Relaxed structures from a DFT study of the Σ17 (334)[1-10] symmetric tilt grain boundary in bcc Mo

They can include metastable forms and reference structures, such as a clean host or a free molecule. Learned potentials proposed many of the starting structures, and made any amorphous part.

One form of the boundary (Mo50), relaxed in r2SCAN:
{"group": "Cmc2_1", "cell": {"a": 4.456, "b": 12.991, "c": 27.416}, "sites": [["Mo", "4a", 0, 0.0262, 0.7897], ["Mo", "4a", 0, 0.0426, 0.6753], ["Mo", "4a", 0, 0.0578, 0.8912], ["Mo", "4a", 0, 0.0863, 0.5707], ["Mo", "4a", 0, 0.0877, 0.9904], ["Mo", "4a", 0, 0.117, 0.0879], ["Mo", "4a", 0, 0.1174, 0.4711], ["Mo", "4a", 0, 0.1464, 0.3728], ["Mo", "4a", 0, 0.157, 0.1834], ["Mo", "4a", 0, 0.1781, 0.2785], ["Mo", "4a", 0, 0.2136, 0.7246], ["Mo", "4a", 0, 0.2354, 0.8153], ["Mo", "4a", 0, 0.2646, 0.9118], ["Mo", "4a", 0, 0.2679, 0.6397], ["Mo", "4a", 0, 0.2952, 0.5482], ["Mo", "4a", 0, 0.2953, 0.0105], ["Mo", "4a", 0, 0.3236, 0.4508], ["Mo", "4a", 0, 0.3295, 0.1099], ["Mo", "4a", 0, 0.3556, 0.3519], ["Mo", "4a", 0, 0.3831, 0.2499], ["Mo", "4a", 0, 0.4181, 0.7315], ["Mo", "4a", 0, 0.4433, 0.8321], ["Mo", "4a", 0, 0.4705, 0.9313], ["Mo", "4a", 0, 0.4727, 0.6312], ["Mo", "4a", 0, 0.4998, 0.5299]]}

One form of the boundary (Mo48), relaxed in r2SCAN:
{"group": "Cmc2_1", "cell": {"a": 4.456, "b": 12.991, "c": 26.337}, "sites": [["Mo", "4a", 0, 0.0211, 0.7845], ["Mo", "4a", 0, 0.0459, 0.8893], ["Mo", "4a", 0, 0.0735, 0.9924], ["Mo", "4a", 0, 0.0762, 0.6802], ["Mo", "4a", 0, 0.1012, 0.0937], ["Mo", "4a", 0, 0.1036, 0.5747], ["Mo", "4a", 0, 0.1286, 0.1891], ["Mo", "4a", 0, 0.1334, 0.4722], ["Mo", "4a", 0, 0.1622, 0.3719], ["Mo", "4a", 0, 0.1831, 0.2775], ["Mo", "4a", 0, 0.2198, 0.8037], ["Mo", "4a", 0, 0.2469, 0.9096], ["Mo", "4a", 0, 0.2743, 0.6578], ["Mo", "4a", 0, 0.2785, 0.0134], ["Mo", "4a", 0, 0.308, 0.5545], ["Mo", "4a", 0, 0.3101, 0.1171], ["Mo", "4a", 0, 0.3395, 0.4509], ["Mo", "4a", 0, 0.3538, 0.2256], ["Mo", "4a", 0, 0.3712, 0.3449], ["Mo", "4a", 0, 0.4246, 0.8337], ["Mo", "4a", 0, 0.4467, 0.7347], ["Mo", "4a", 0, 0.456, 0.9318], ["Mo", "4a", 0, 0.4844, 0.0337], ["Mo", "4a", 0, 0.4865, 0.635]]}

One form of the boundary (Mo48), relaxed in r2SCAN:
{"group": "Cmc2_1", "cell": {"a": 4.456, "b": 12.991, "c": 26.336}, "sites": [["Mo", "4a", 0, 0.0134, 0.1751], ["Mo", "4a", 0, 0.0157, 0.5738], ["Mo", "4a", 0, 0.0442, 0.4719], ["Mo", "4a", 0, 0.0533, 0.2748], ["Mo", "4a", 0, 0.0756, 0.3738], ["Mo", "4a", 0, 0.1286, 0.885], ["Mo", "4a", 0, 0.1461, 0.7657], ["Mo", "4a", 0, 0.1603, 0.991], ["Mo", "4a", 0, 0.19, 0.6573], ["Mo", "4a", 0, 0.1918, 0.0947], ["Mo", "4a", 0, 0.2217, 0.5536], ["Mo", "4a", 0, 0.2257, 0.1979], ["Mo", "4a", 0, 0.2533, 0.4497], ["Mo", "4a", 0, 0.2803, 0.3438], ["Mo", "4a", 0, 0.3168, 0.8176], ["Mo", "4a", 0, 0.3376, 0.912], ["Mo", "4a", 0, 0.3665, 0.0123], ["Mo", "4a", 0, 0.3714, 0.7293], ["Mo", "4a", 0, 0.3963, 0.1148], ["Mo", "4a", 0, 0.3989, 0.6338], ["Mo", "4a", 0, 0.4237, 0.2204], ["Mo", "4a", 0, 0.4267, 0.5325], ["Mo", "4a", 0, 0.4542, 0.4294], ["Mo", "4a", 0, 0.479, 0.3246]]}

One form of the boundary (Mo90), relaxed in r2SCAN:
90
Lattice="4.4559 0 0 0 12.991 0 0 0 24.7665" pbc="T T T"
Mo 1.114 9.038 0.323
Mo 3.342 2.588 0.442
Mo 1.114 11.782 0.903
Mo 3.342 5.315 1.108
Mo 3.342 7.912 1.429
Mo 1.114 1.394 1.509
Mo 3.342 10.588 1.84
Mo 1.114 4.171 2.192
Mo 3.342 0.258 2.661
Mo 1.114 6.798 2.775
Mo 3.342 2.945 2.946
Mo 1.114 9.441 2.851
Mo 1.114 12.014 3.681
Mo 1.114 1.568 4.181
Mo 3.342 7.887 4.18
Mo 3.342 10.665 4.304
Mo 3.342 5.264 4.354
Mo 3.342 2.464 5.371
Mo 1.114 8.907 5.356
Mo 1.114 6.224 5.632
Mo 3.342 12.84 5.693
Mo 1.114 3.636 6.258
Mo 3.342 9.959 6.613
Mo 1.114 0.855 6.806
Mo 3.342 7.306 6.849
Mo 3.342 4.738 7.333
Mo 1.114 11.209 7.399
Mo 3.342 2.033 7.921
Mo 1.114 8.452 7.992
Mo 1.114 5.849 8.452
Mo 3.342 12.329 8.47
Mo 1.114 3.169 8.956
Mo 3.342 9.616 9.108
Mo 1.114 0.477 9.52
Mo 3.342 6.961 9.59
Mo 3.342 4.324 10.055
Mo 1.114 10.78 10.122
Mo 3.342 1.626 10.594
Mo 1.114 8.101 10.7
Mo 1.114 5.457 11.157
Mo 3.342 11.923 11.182
Mo 1.114 2.767 11.637
Mo 3.342 9.237 11.806
Mo 1.114 0.077 12.235
Mo 3.342 6.608 12.32
Mo 3.342 3.953 12.706
Mo 1.114 10.403 12.826
Mo 3.342 1.209 13.287
Mo 1.114 7.676 13.491
Mo 1.114 5.079 13.812
Mo 3.342 11.597 13.892
Mo 1.114 2.403 14.223
Mo 3.342 8.82 14.575
Mo 1.114 12.733 15.044
Mo 3.342 3.55 15.234
Mo 3.342 6.193 15.158
Mo 1.114 10.046 15.329
Mo 3.342 0.977 16.064
Mo 1.114 5.104 16.563
Mo 3.342 11.423 16.564
Mo 1.114 2.326 16.687
Mo 1.114 7.727 16.737
Mo 3.342 4.084 17.739
Mo 1.114 10.527 17.754
Mo 3.342 6.767 18.016
Mo 1.114 0.151 18.076
Mo 3.342 9.355 18.641
Mo 1.114 3.032 18.997
Mo 1.114 5.685 19.232
Mo 3.342 12.136 19.189
Mo 1.114 8.253 19.716
Mo 3.342 1.782 19.782
Mo 1.114 10.958 20.304
Mo 3.342 4.539 20.376
Mo 3.342 7.142 20.836
Mo 1.114 0.662 20.853
Mo 3.342 9.822 21.339
Mo 1.114 3.375 21.491
Mo 3.342 12.514 21.904
Mo 1.114 6.03 21.973
Mo 1.114 8.667 22.438
Mo 3.342 2.211 22.505
Mo 1.114 11.365 22.977
Mo 3.342 4.89 23.084
Mo 3.342 7.534 23.54
Mo 1.114 1.068 23.565
Mo 3.342 10.224 24.021
Mo 1.114 3.754 24.189
Mo 3.342 12.914 24.618
Mo 1.114 6.383 24.703

One form of the boundary (Mo94), relaxed in r2SCAN:
94
Lattice="4.4559 0 0 0 12.991 0 0 0 25.8302" pbc="T T T"
Mo 1.114 7.219 0.235
Mo 3.342 0.736 0.307
Mo 3.342 3.367 0.78
Mo 1.114 9.944 0.828
Mo 3.342 6.075 1.302
Mo 1.114 12.613 1.428
Mo 1.114 2.236 1.899
Mo 3.342 8.783 1.881
Mo 1.114 4.947 2.352
Mo 3.342 11.502 2.526
Mo 1.114 7.625 2.932
Mo 3.342 1.089 3.102
Mo 3.342 3.776 3.429
Mo 1.114 10.266 3.393
Mo 3.342 6.543 3.987
Mo 1.114 0.101 4.368
Mo 1.114 2.671 4.548
Mo 3.342 9.163 4.595
Mo 1.114 5.354 4.944
Mo 1.114 8.064 5.717
Mo 1.114 10.788 5.788
Mo 3.342 4.268 5.937
Mo 3.342 1.638 5.968
Mo 3.342 12.034 6.5
Mo 3.342 6.841 6.748
Mo 1.114 2.819 7.297
Mo 3.342 9.39 7.255
Mo 1.114 5.583 7.41
Mo 1.114 0.172 7.615
Mo 1.114 10.463 8.288
Mo 3.342 3.853 8.472
Mo 1.114 7.815 8.744
Mo 3.342 1.197 8.792
Mo 3.342 11.584 9.336
Mo 1.114 4.904 9.704
Mo 3.342 8.854 9.857
Mo 1.114 2.261 9.984
Mo 1.114 12.669 10.444
Mo 3.342 6.196 10.459
Mo 1.114 10.01 10.993
Mo 3.342 3.406 11.1
Mo 1.114 7.331 11.517
Mo 3.342 0.768 11.585
Mo 3.342 11.126 12.078
Mo 1.114 4.588 12.18
Mo 3.342 8.47 12.601
Mo 1.114 1.879 12.704
Mo 3.342 5.772 13.15
Mo 1.114 12.255 13.222
Mo 3.342 3.047 13.744
Mo 1.114 9.624 13.695
Mo 1.114 6.916 14.218
Mo 3.342 0.378 14.343
Mo 1.114 4.208 14.796
Mo 3.342 10.755 14.814
Mo 3.342 8.044 15.268
Mo 1.114 1.489 15.441
Mo 3.342 5.366 15.848
Mo 1.114 11.902 16.017
Mo 3.342 2.725 16.308
Mo 1.114 9.215 16.344
Mo 1.114 6.448 16.902
Mo 3.342 12.89 17.283
Mo 1.114 3.828 17.51
Mo 3.342 10.32 17.463
Mo 3.342 7.637 17.86
Mo 3.342 4.927 18.632
Mo 3.342 2.203 18.703
Mo 1.114 8.723 18.852
Mo 1.114 11.353 18.883
Mo 1.114 0.956 19.415
Mo 1.114 6.15 19.663
Mo 1.114 3.601 20.17
Mo 3.342 10.172 20.212
Mo 3.342 7.408 20.325
Mo 3.342 12.819 20.53
Mo 3.342 2.528 21.203
Mo 1.114 9.138 21.387
Mo 3.342 5.176 21.659
Mo 1.114 11.794 21.707
Mo 1.114 1.407 22.251
Mo 3.342 8.087 22.619
Mo 1.114 4.137 22.772
Mo 3.342 10.73 22.899
Mo 3.342 0.322 23.359
Mo 1.114 6.795 23.374
Mo 3.342 2.981 23.908
Mo 1.114 9.585 24.015
Mo 3.342 5.66 24.432
Mo 1.114 12.223 24.5
Mo 1.114 1.865 24.993
Mo 3.342 8.403 25.095
Mo 1.114 4.521 25.516
Mo 3.342 11.112 25.619

One form of the boundary (Mo96), relaxed in r2SCAN:
96
Lattice="8.9117 0 0 -2.2279 6.4955 0 0 0 26.4154" pbc="T T T"
Mo 1.113 3.27 0.258
Mo 5.569 3.27 0.258
Mo 5.568 5.948 0.794
Mo 1.115 5.951 0.813
Mo 3.338 2.122 1.333
Mo 7.799 2.116 1.338
Mo -1.118 4.8 1.859
Mo 3.346 4.793 1.863
Mo 1.116 0.993 2.44
Mo 5.567 0.99 2.438
Mo 1.111 3.634 2.945
Mo 5.568 3.633 2.945
Mo 1.112 6.364 3.503
Mo 5.572 6.379 3.517
Mo 3.344 2.458 4.084
Mo 7.792 2.488 4.05
Mo 3.334 5.167 4.448
Mo -1.113 5.176 4.46
Mo 1.156 1.427 5.263
Mo 5.533 1.425 5.285
Mo 1.1 4.055 5.533
Mo 5.573 4.068 5.542
Mo 7.791 0.302 6.288
Mo 7.795 2.882 6.816
Mo 3.338 2.862 6.914
Mo -1.129 5.519 6.88
Mo 3.338 5.509 6.852
Mo 3.34 0.279 7.445
Mo 1.12 4.023 8.166
Mo 5.555 4.005 8.177
Mo 1.082 1.387 8.457
Mo 5.61 1.385 8.475
Mo -1.118 5.119 9.275
Mo 3.342 5.13 9.265
Mo 7.801 2.413 9.637
Mo 3.337 2.449 9.678
Mo 1.117 6.333 10.208
Mo 5.57 6.317 10.218
Mo 1.114 3.591 10.779
Mo 5.569 3.593 10.778
Mo 1.113 0.945 11.288
Mo 5.574 0.948 11.285
Mo -1.109 4.747 11.861
Mo 3.34 4.756 11.867
Mo 3.345 2.071 12.386
Mo 7.796 2.077 12.389
Mo 1.113 5.903 12.932
Mo 5.573 5.907 12.912
Mo 1.115 3.226 13.466
Mo 5.571 3.225 13.466
Mo 1.116 0.548 14.001
Mo 5.569 0.544 14.02
Mo -1.116 4.38 14.546
Mo 3.346 4.373 14.541
Mo 3.338 1.703 15.071
Mo 7.802 1.695 15.067
Mo 1.117 5.505 15.646
Mo 5.567 5.503 15.648
Mo 1.115 2.863 16.153
Mo 5.573 2.861 16.153
Mo 1.112 0.117 16.725
Mo 5.572 0.132 16.711
Mo -1.108 4.008 17.258
Mo 3.34 4.037 17.292
Mo 3.35 1.329 17.656
Mo 7.797 1.319 17.668
Mo 1.151 5.07 18.493
Mo 5.528 5.068 18.471
Mo 5.584 2.44 18.741
Mo 1.111 2.427 18.75
Mo -1.107 6.194 19.495
Mo -1.111 3.613 20.024
Mo 3.346 0.986 20.059
Mo 7.813 0.977 20.088
Mo 3.346 3.633 20.122
Mo 3.344 6.216 20.652
Mo 1.129 2.491 21.385
Mo 5.564 2.472 21.374
Mo 1.074 5.11 21.682
Mo 5.601 5.108 21.665
Mo 3.342 1.365 22.473
Mo 7.802 1.377 22.482
Mo -1.118 4.083 22.844
Mo 3.347 4.047 22.886
Mo 1.114 0.179 23.426
Mo 5.566 0.162 23.416
Mo 1.115 2.902 23.985
Mo 5.57 2.905 23.986
Mo 1.11 5.548 24.493
Mo 5.57 5.55 24.496
Mo 3.344 1.74 25.074
Mo 7.793 1.749 25.069
Mo -1.112 4.419 25.597
Mo 3.339 4.424 25.594
Mo 1.11 0.589 26.12
Mo 5.571 0.592 26.14

The cleaved cell (Mo48), relaxed in r2SCAN:
48
Lattice="4.4559 0 0 2.2279 6.4955 0 0 0 39.337" pbc="T T F"
Mo 5.57 5.754 7.152
Mo 1.114 3.079 7.584
Mo 1.114 0.362 8.048
Mo 3.342 4.191 8.492
Mo 3.342 1.581 8.954
Mo 5.57 5.391 9.56
Mo 1.114 2.714 10.081
Mo 1.114 0.022 10.63
Mo 3.342 3.857 11.189
Mo 3.342 1.183 11.734
Mo 5.57 4.996 12.289
Mo 1.114 2.304 12.813
Mo 3.342 6.135 13.374
Mo 3.342 3.458 13.902
Mo 3.342 0.771 14.453
Mo 5.57 4.603 14.97
Mo 1.114 1.948 15.471
Mo 3.342 5.731 16.086
Mo 3.342 3.089 16.565
Mo 3.342 0.324 17.157
Mo 5.57 4.251 17.75
Mo 1.114 1.588 17.99
Mo 3.342 5.153 18.972
Mo 3.342 2.56 19.187
Mo 1.114 0.869 20.313
Mo 5.57 3.52 20.501
Mo 5.57 6.097 21.012
Mo 3.342 2.267 21.794
Mo 3.342 4.918 22.109
Mo 1.114 1.144 22.807
Mo 5.57 3.843 23.267
Mo 5.57 6.459 23.802
Mo 3.342 2.678 24.392
Mo 3.342 5.335 24.875
Mo 1.114 1.515 25.435
Mo 5.57 4.205 25.973
Mo 3.342 0.369 26.516
Mo 3.342 3.062 27.046
Mo 3.342 5.75 27.608
Mo 1.114 1.916 28.147
Mo 5.57 4.586 28.703
Mo 3.342 0.783 29.258
Mo 3.342 3.459 29.776
Mo 3.342 6.138 30.387
Mo 1.114 2.263 30.846
Mo 5.57 4.929 31.291
Mo 3.342 1.144 31.75
Mo 3.342 3.821 32.185
